Relaxed structures: amorphous Si20Te50S30

A learned potential made each cell by melting and quenching, and DFT then relaxed it at 0 K.

A cell of the glass, with its volume free (30 S, 20 Si and 50 Te atoms), relaxed in r2SCAN+rVV10:
100
Lattice="14.9057 0 0 0 14.9057 0 0 0 14.9057" pbc="T T T"
Si 13.476 2.365 0.041
S 12.976 4.449 0.108
S 1.103 11.388 0.061
Te 2.124 3.143 0.163
S 9.459 4.658 0.615
S 13.296 13.634 0.64
Te 1.076 7.326 0.987
Si 6.209 2.28 1.084
Si 8.225 7.846 1.409
S 6.77 9.431 1.406
S 5.707 4.313 1.504
S 10.226 8.539 1.567
S 3.833 11.708 1.79
S 8.05 1.596 1.904
S 4.859 0.925 2.045
S 14.218 1.93 2.035
Si 1.742 12.116 1.955
S 10.189 13.801 2.055
Si 14.358 14.71 2.147
S 1.541 14.252 2.185
S 12.271 10.957 2.419
Si 12.148 13.069 2.355
S 6.956 13.199 2.788
Si 6.675 0.39 3.019
S 7.519 6.852 3.194
S 4.059 8.17 3.241
Si 6.174 8.502 3.232
Te 0.257 8.112 3.406
Si 8.91 13.058 3.622
Te 11.506 3.723 3.704
Te 2.222 3.962 3.945
Te 0.62 10.917 3.904
S 9.032 10.956 3.899
S 13.283 14.061 3.885
Si 11.086 10.513 4.132
S 11.248 8.456 4.608
Te 9.126 3.752 5.002
Si 4.192 9.192 5.126
S 6.3 9.535 5.114
Te 6.716 0.98 5.471
Te 3.727 2.343 5.627
Te 13.291 2.76 5.618
Te 0.236 4.814 5.645
Te 3.079 11.453 5.555
Te 9.113 14.378 5.768
Te 1.977 0.117 5.876
S 11.856 11.399 5.934
Te 9.218 6.185 6.364
Si 12 9.311 6.442
Te 5.168 5.832 6.501
Te 14.394 8.6 6.648
Te 3.208 7.713 6.907
Te 5.262 12.696 7.194
Te 0.176 12.696 7.59
Si 3.466 14.363 7.81
Te 12.857 14.393 8.009
Te 10.762 2.178 8.244
Te 12.739 5.54 8.309
Te 10.557 8.703 8.416
Si 6.355 6.64 8.566
S 6.634 8.783 8.641
Te 4.488 1.569 8.817
Te 8.432 5.273 8.836
Te 14.424 10.091 8.957
Te 1.745 5.052 9.191
Te 0.777 2.465 9.254
Te 10.158 11.372 9.315
Te 2.031 13.451 9.678
Te 13.052 3.154 9.948
Te 8.985 1.472 10.163
Te 6.392 12.739 10.237
S 5.156 6.435 10.33
Te 13.237 7.423 10.279
Si 5.499 8.539 10.417
Te 13.265 0.127 10.619
S 3.642 9.573 10.629
Te 4.588 14.697 10.987
Te 10.113 14.038 11.304
Te 0.561 6.044 11.437
Te 11.296 10.906 11.794
Te 10.531 4.706 11.89
Te 13.911 11.915 11.968
S 6.5 9.304 12.149
Te 0.193 9.387 12.283
Si 4.531 10.014 12.518
Te 7.816 13.28 12.632
Te 10.128 7.459 12.876
S 4.204 12.02 13.183
S 6.836 5.835 13.303
Te 0.43 1.748 13.355
Te 3.345 5.001 13.444
S 6.198 2.337 13.868
Si 11.016 3.954 14.194
Te 13.841 7.9 14.243
S 3.674 9.016 14.205
Te 11.248 1.437 14.303
Si 5.647 4.374 14.273
Si 8.549 6.35 14.517
Te 9.837 10.025 14.567
Si 3.201 11.005 14.781

A cell of the glass, with its volume free (30 S, 20 Si and 50 Te atoms), relaxed in r2SCAN+rVV10:
100
Lattice="14.7748 0 0 0 14.7748 0 0 0 14.7748" pbc="T T T"
Te 7.73 2.835 0.062
S 12.33 4.529 0.626
Te 1.392 12.212 0.728
S 0.923 5.448 0.838
Te 6.101 10.681 1.006
Te 13.797 9.434 1.291
Te 3.081 0.629 1.407
Te 4.259 3.173 1.399
Te 4.21 6.92 1.683
Si 14.092 4.433 1.804
Si 2.612 4.974 2.074
S 9.605 5.433 2.15
Te 12.162 13.291 2.149
Si 8.814 3.436 2.281
Te 9.813 9.917 2.33
Te 10.51 1.544 2.413
S 14.762 2.57 2.617
Te 6.294 14.501 2.641
Te 11.948 8.257 2.922
Te 4.477 11.774 3.045
Te 0.022 13.33 3.168
S 13.614 5.386 3.679
Te 8.395 13.117 3.715
S 7.078 7.343 3.834
Si 8.439 5.701 3.894
Te 1.029 9.079 3.894
S 7.585 3.739 4.025
Te 2.592 0.322 4.105
Si 0.32 3.943 4.233
S 2.279 4.796 4.2
Te 3.72 9.274 4.41
Te 6.758 10.969 4.656
Te 5.201 0.307 5.162
Te 13.018 14.372 5.336
S 11.263 3.113 5.481
Si 8.217 7.984 5.545
S 9.139 9.873 5.461
S 9.613 6.357 5.556
S 0.131 3.07 6.161
Te 12.193 11.96 6.351
Te 0.071 9.733 6.498
Si 12.932 3.677 6.722
Te 5.288 5.898 6.662
Te 1.7 12.367 6.802
Te 12.649 6.143 7.119
Te 1.772 7.422 7.136
Si 10.546 2.589 7.429
Te 6.676 8.125 7.527
Te 2.909 0.106 7.71
S 9.403 0.826 7.79
S 8.207 12.4 7.852
Te 10.61 9.28 8.032
S 6.075 2.341 8.087
S 9.127 4.04 8.063
S 4.835 11.421 8.254
S 12.423 2.528 8.447
S 3.005 3.945 8.598
Si 8.119 2.282 8.683
Te 14.672 6.413 8.921
Si 12.758 12.211 8.855
Si 4.384 5.552 8.984
Si 9.489 11.263 9.144
Si 6.622 12.056 9.248
Si 0.881 12.453 9.191
Si 4.036 13.185 9.181
S 14.034 13.88 9.302
Te 3.268 7.725 9.729
Te 14.335 10.354 9.71
S 11.007 12.514 10.045
Si 5.911 2.859 10.155
S 5.82 13.812 10.183
S 0.918 1.904 10.46
Si 2.684 3.08 10.529
S 5.808 4.998 10.491
Te 9.677 6.483 10.455
S 2.472 12.711 10.608
Te 11.441 8.637 10.66
S 7.822 2.191 10.816
Te 7.828 10.571 10.891
S 4.33 1.869 11.174
Te 13.022 4.639 11.572
Si 0.34 3.319 11.971
S 2.142 4.468 12.048
Te 4.556 8.251 12.499
Te 0.361 7.348 12.578
Te 9.436 5.694 13.014
S 11.197 1.901 13.226
Te 12.896 8.65 13.514
Te 2.217 9.268 13.506
Te 5.285 11.936 13.497
Te 14.734 13.382 13.486
Si 12.733 3.311 13.702
S 14.638 2.349 13.814
Te 9.135 13.842 13.839
Te 6.334 14.45 13.935
Te 4.856 5.818 14.002
Te 7.857 7.693 14.076
Te 12.201 12.53 14.226
Te 9.711 9.796 14.366
Si 9.781 1.333 14.767

A cell of the glass, with its volume free (30 S, 20 Si and 50 Te atoms), relaxed in r2SCAN+rVV10:
100
Lattice="14.9204 0 0 0 14.9204 0 0 0 14.9204" pbc="T T T"
Te 8.785 3.376 0.131
Te 11.919 6.131 0.115
S 10.466 14.107 0.414
S 2.924 6.362 0.582
S 1.868 2.845 0.897
Te 7.051 10.014 0.911
Te 6.044 6.105 1.173
Si 12.375 13.641 1.269
Te 14.227 5.695 1.518
Te 6.871 12.689 1.601
Te 13.961 0.63 1.652
Te 6.45 1.109 2.014
Te 10 9.371 2.524
Te 8.286 5.426 2.603
Te 4.497 12.405 3.041
Te 10.293 1.901 3.162
Te 12.669 8.992 3.207
S 12.241 12.843 3.234
Te 1.402 8.369 3.388
Te 4.289 0.334 3.509
Te 4.96 7.871 3.608
Te 4.484 3.783 3.727
Te 13.107 4.637 3.729
Te 1.143 11.097 3.861
Si 13.286 14.607 3.875
Te 1.681 4.484 4.189
Te 7.889 1.236 4.421
Te 8.302 12.764 4.695
Te 7.205 6.792 4.92
Te 8.829 10.025 4.897
S 0.13 14.264 5.041
Te 12.52 7.055 5.089
Te 11.865 1.181 5.302
Si 2.065 8.119 5.816
Te 5.701 4.518 6.037
Te 9.781 4.778 6.017
Te 4.255 9.299 6.101
Si 0.201 10.832 6.208
S 13.104 11.59 6.336
Te 1.896 5.691 6.591
Si 14.283 13.308 6.828
S 0.477 8.915 7.034
Te 8.728 2.473 7.24
Te 9.287 13.525 7.249
Te 4.118 2.249 7.492
S 1.1 12.297 7.505
Te 12.598 4.14 7.596
Te 4.389 13.077 7.736
Te 6.123 0.315 7.853
S 7.332 10.337 8.243
S 13.317 14.655 8.151
Te 9.193 6.463 8.325
Te 5.456 7.27 8.518
S 12.572 7.941 8.664
Si 11.589 6.046 8.987
Si 8.712 11.8 8.974
S 1.713 0.411 9.175
Te 14.793 3.658 9.26
Te 10.219 2.183 9.602
Te 6.418 4.815 9.651
S 10.612 11.082 9.699
Si 3.076 13.761 9.798
Si 14.673 14.807 9.832
Si 6.845 8.975 9.864
Te 4.006 3.484 9.966
S 0.587 7.246 10.538
S 1.895 10.304 10.492
Si 13.395 7.682 10.598
S 8.044 12.773 10.769
Te 13.655 1.879 11.033
Te 8.865 8.023 10.96
S 14.579 13.025 11.011
Si 1.689 12.335 11.107
Te 8.079 1.637 11.238
S 4.514 14.475 11.227
S 5.702 10.011 11.365
Si 9.983 12.167 11.405
Te 11.999 5.783 11.458
Si 0.621 9.054 11.647
S 13.463 9.527 11.701
S 11.262 13.799 11.927
S 3.866 7.093 12.095
Te 7.704 4.104 12.469
S 1.736 1.055 12.834
Si 5.301 8.537 12.869
Si 3.19 14.41 12.895
S 1.193 5.188 13.076
S 2.348 12.482 13.145
S 9.997 11.129 13.275
Si 2.299 6.975 13.529
Te 7.393 7.24 13.607
S 4.217 3.5 13.717
S 1.197 8.784 13.719
Si 11.199 12.804 13.809
Si 3.045 1.824 14.318
Te 11.472 3.45 14.554
Si 2.525 4.47 14.592
S 4.192 0.072 14.692
S 13.064 12.264 14.697
Te 4.456 9.827 14.853

A cell of the glass, with its volume free (30 S, 20 Si and 50 Te atoms), relaxed in r2SCAN+rVV10:
100
Lattice="14.9247 0 0 0 14.9247 0 0 0 14.9247" pbc="T T T"
Si 11.853 4.512 0.549
S 8.122 4.313 0.834
Te 3.36 12.751 0.753
Te 0.548 9.234 1.014
Te 6.069 10.337 0.954
Te 8.692 9.262 1.155
Te 13.176 13.371 1.219
Te 5.405 14.552 1.193
Te 11.624 10.045 1.297
Te 9.446 13.491 1.4
Te 0.095 0.455 1.619
S 11.037 6.186 1.617
S 11.198 2.984 1.9
Te 2.403 3.379 1.866
Te 1.825 7.001 1.983
Si 9.777 4.556 2.185
Si 7.075 4.316 2.66
S 5.443 5.674 2.797
Te 7.121 12.871 2.777
Te 1.914 13.77 2.884
S 6.022 2.499 3.041
Te 13.752 9.659 3.169
Si 4.399 3.855 3.327
Te 5.285 9.172 3.361
Si 12.404 13.438 3.646
Te 10.713 11.613 3.785
S 8.703 4.691 4.013
S 11.438 0.344 4.245
Te 1.683 10.562 4.401
Te 1.916 7.887 4.662
Te 4.511 11.322 4.797
Te 14.47 2.514 5.003
S 10.965 8.101 5.388
Te 14.216 13.351 5.436
S 13.662 5.941 5.528
Si 12.983 0.583 5.712
Te 3.553 3.876 5.691
Te 8.097 10.544 5.781
Te 7.38 1.729 6.429
Si 13.138 4.083 6.417
S 5.447 7.679 6.423
S 11.038 3.595 6.48
Si 12.616 7.46 6.588
Te 3.797 14.695 6.56
Te 6.089 4.133 6.872
Si 9.854 9.162 6.896
S 13.931 9.087 7.048
Si 6.94 8.949 7.312
S 12.207 0.51 7.728
Si 5.775 0.57 7.996
S 8.614 7.853 8.057
Te 1.752 0.6 8.166
Si 11.802 2.547 8.197
Si 4.452 8.232 8.229
S 2.429 8.895 8.167
S 10.961 10.483 8.201
Te 7.272 13.452 8.168
S 13.579 3.691 8.473
S 11.894 7.07 8.557
Si 12.532 9.123 8.668
S 5.772 9.751 8.907
S 0.723 5.957 9.027
Te 8.791 4.732 9.348
S 4.249 6.537 9.486
Si 2.261 7.3 9.587
Te 5.191 2.387 9.652
S 1.29 11.909 9.65
Si 2.249 13.815 9.949
Te 10.446 2.62 10.335
S 12.949 12.953 10.285
S 4.27 13.458 10.349
Te 9.291 14.684 10.296
S 13.445 9.415 10.547
Te 8.293 11.896 10.535
Si 0.363 5.614 11.133
Si 0.014 12.763 11.118
Te 7.298 5.417 11.485
Si 12.774 11.221 11.511
S 13.209 5.753 11.554
S 1.101 14.488 11.653
Te 4.809 0.57 11.77
Te 13.677 2.026 11.908
Te 1.562 7.71 11.986
Te 1.357 3.514 12.095
Te 4.385 10.246 12.384
Te 10.687 8.153 12.471
Te 10.515 11.102 12.682
Te 3.702 5.356 12.808
S 14.434 11.569 12.82
Te 6.558 12.032 12.762
Te 10.695 14.404 12.807
Si 12.966 4.138 12.957
Te 5.373 3.225 13.52
S 10.921 4.315 13.545
Te 8.148 7.646 13.522
Te 8.2 14.671 14.047
Te 4.883 8.222 14.199
Te 13.009 8.329 14.238
Te 3.342 1.718 14.72
S 13.888 4.444 14.902

A cell of the glass, with its volume free (30 S, 20 Si and 50 Te atoms), relaxed in r2SCAN+rVV10:
100
Lattice="14.9819 0 0 0 14.9819 0 0 0 14.9819" pbc="T T T"
S 12.619 7.092 0.239
Si 13.727 8.915 0.33
S 2.726 6.894 0.546
Te 6.775 14.569 0.457
Si 0.947 2.684 0.6
Si 4.101 5.269 0.722
Te 8.34 7.914 0.666
S 11.887 3.982 0.854
Te 5.989 9.57 0.925
Te 4.168 14.098 0.974
Si 9.939 3.369 1.479
Te 3.193 3.096 1.683
Te 8.655 12.053 1.688
S 9.819 1.277 1.91
Te 10.278 9.775 1.972
S 14.576 1.953 2.099
Si 13.226 6.932 2.294
Te 5.914 5.601 2.437
S 14.221 8.832 2.424
Si 13.296 3.608 2.457
Te 2.243 10.548 2.498
S 14.572 5.318 2.697
Te 4.54 12.002 2.827
S 9.133 4.155 3.309
S 6.668 1.579 3.623
Si 8.742 2.076 3.575
Te 4.267 7.256 3.908
Te 12.103 11.419 3.878
Te 14.5 13.281 3.943
Te 11.5 6.896 4.108
Te 9.862 12.942 4.117
S 12.337 2.985 4.24
Te 2.604 4.532 4.812
Te 0.987 10.991 4.945
Te 8.018 7.468 5.277
Te 3.462 0.353 5.402
Si 12.237 4.818 5.358
S 9.338 1.395 5.494
Te 7.112 10.143 5.465
Si 7.245 0.952 5.599
Te 1.374 2.139 5.681
Te 1.115 7.96 5.825
Te 6.771 13.489 5.88
Te 13.906 14.575 6.227
Te 5.733 6.426 6.372
Te 4.578 9.961 6.433
S 14.057 5.016 6.488
S 10.812 9.701 6.929
S 6.485 2.08 7.216
Te 10.601 4.467 7.217
Te 2.509 5.917 7.24
Te 11.038 13.632 7.162
Si 4.577 1.105 7.54
Te 14.389 11.452 7.756
Si 11.845 11.309 7.88
Si 12.924 4.234 8.125
Te 14.801 8.732 8.217
Te 8.327 13.346 8.236
Te 3.204 2.874 8.645
S 13.503 2.234 8.714
Te 7.262 5.456 8.818
Si 10.19 9.291 8.944
Te 4.796 14.038 9.038
Te 4.408 10.166 9.196
S 8.088 9.319 9.273
Te 9.077 1.405 9.599
S 10.623 7.368 9.717
S 11.34 10.818 9.913
S 13.334 5.2 9.99
Si 8.472 7.308 9.962
Te 4.468 7.468 10.037
Te 5.277 3.152 10.54
Si 13.976 3.233 10.532
Te 10.55 14.259 10.605
Te 9.992 3.603 11.011
S 1.335 14.469 10.981
Si 3.506 14.546 11.123
S 1.028 3.255 11.165
S 0.485 11.071 11.385
Te 2.175 7.142 11.571
S 7.978 6.894 11.981
S 3.75 12.645 12.125
Si 1.62 12.714 12.147
S 13.107 2.368 12.281
Te 4.273 1.479 12.545
Te 8.066 2.595 12.727
Si 0.101 2.719 12.987
Te 9.364 8.553 13.166
Te 7.428 12.827 13.296
Te 9.977 13.799 13.261
Te 5.021 9.236 13.386
Si 14.902 10.913 13.437
Si 3.668 7.079 13.594
S 4.854 5.274 13.699
S 0.952 1.133 14.106
S 0.562 9.017 14.198
S 0.94 12.64 14.174
Te 12.535 10.88 14.309
S 0.247 4.309 14.411
Te 8.202 4.289 14.869

A cell of the glass, with its volume free (30 S, 20 Si and 50 Te atoms), relaxed in r2SCAN+rVV10:
100
Lattice="14.7781 0 0 0 14.7781 0 0 0 14.7781" pbc="T T T"
S 5.102 4.061 0.056
Te 6.163 11.71 0.319
Te 3.713 13.083 0.483
Te 4.711 7.76 0.813
Te 8.577 9.433 1.013
S 8.232 3.049 1.072
Si 6.942 1.311 1.16
S 12.499 9.619 1.213
S 10.86 6.299 1.438
Si 10.797 8.43 1.72
Te 2.413 11.006 1.712
Te 1.07 1.212 1.911
Te 1.928 5.438 1.851
Te 11.703 1.035 2.029
S 14.069 12.806 2.144
Te 8.077 14.109 2.16
Te 4.973 1.71 2.702
Si 12.375 13.709 3.11
Te 13.077 3.949 3.171
Si 12.102 10.421 3.176
S 10.858 12.163 3.152
Te 2.42 7.744 3.469
Te 6.379 4.704 3.622
S 10.754 8.864 3.822
Si 6.463 0.092 3.953
Te 0.616 2.767 4.191
Te 7.966 6.812 4.222
Si 14.46 12.394 4.22
Te 13.346 6.536 4.356
Te 10.493 3.337 4.476
S 13.746 10.382 4.55
Te 5.042 9.605 4.756
Te 2.029 12.904 4.849
S 5.32 13.363 4.85
S 13.178 13.876 5.1
Te 0.988 6.555 5.535
Te 6.944 11.563 5.538
Te 7.568 1.702 5.57
Te 4.335 4.623 5.614
Te 9.873 5.564 5.895
Te 2.772 10.414 6.086
Te 9.406 14.449 6.096
Te 9.014 9.419 6.971
Te 5.668 6.357 7.279
S 12.734 8.176 7.539
Te 3.709 1.366 7.563
Te 10.979 1.078 7.841
S 12.809 4.789 7.95
S 14.544 1.298 8.13
Te 10.632 11.348 8.165
Te 14.589 11.433 8.29
Te 7.257 13.416 8.452
Te 3.168 13.544 8.493
Te 8.61 3.369 8.555
Te 3.069 8.276 8.562
Si 1.661 2.086 8.788
S 1.512 4.236 8.804
Si 12.628 9.913 8.775
Si 12.598 6.636 8.994
Te 7.435 8.66 9.132
Te 5.155 10.143 9.272
Te 6.353 4.812 9.43
Si 14.283 4.514 9.504
Te 7.494 1.139 9.863
S 10.701 6.786 10.026
Te 1.562 10.165 10.009
Si 14.295 1.347 10.267
S 14.272 6.484 10.313
Te 10.261 0.411 10.578
S 1.575 1.388 10.821
S 12.864 9.491 10.882
S 13.445 3.186 10.96
Te 6.489 12.685 10.99
Te 3.863 13.682 11.109
Te 13.027 14.146 11.119
Si 11.296 8.184 11.534
S 4.297 2.858 11.926
S 9.811 9.589 12.106
S 7.729 3.444 12.427
S 6.589 8.924 12.502
S 2.682 5.791 12.822
S 3.524 10.073 12.754
Te 0.138 11.632 13.126
S 12.161 7.195 13.242
Si 5.902 2.782 13.313
S 8.656 6.455 13.332
Si 8.466 8.579 13.436
Te 9.737 0.342 13.612
Si 3.397 3.919 13.568
S 10.946 3.931 13.754
Te 0.917 14.236 13.802
Si 9.14 2.764 13.922
Te 12.769 0.195 13.988
S 6.145 0.78 14.011
Si 5.205 9.645 13.986
Si 10.585 6.029 14.099
Si 1.904 10.19 14.179
S 0.923 8.286 14.299
Te 1.187 2.942 14.477
Si 2.519 6.901 14.67
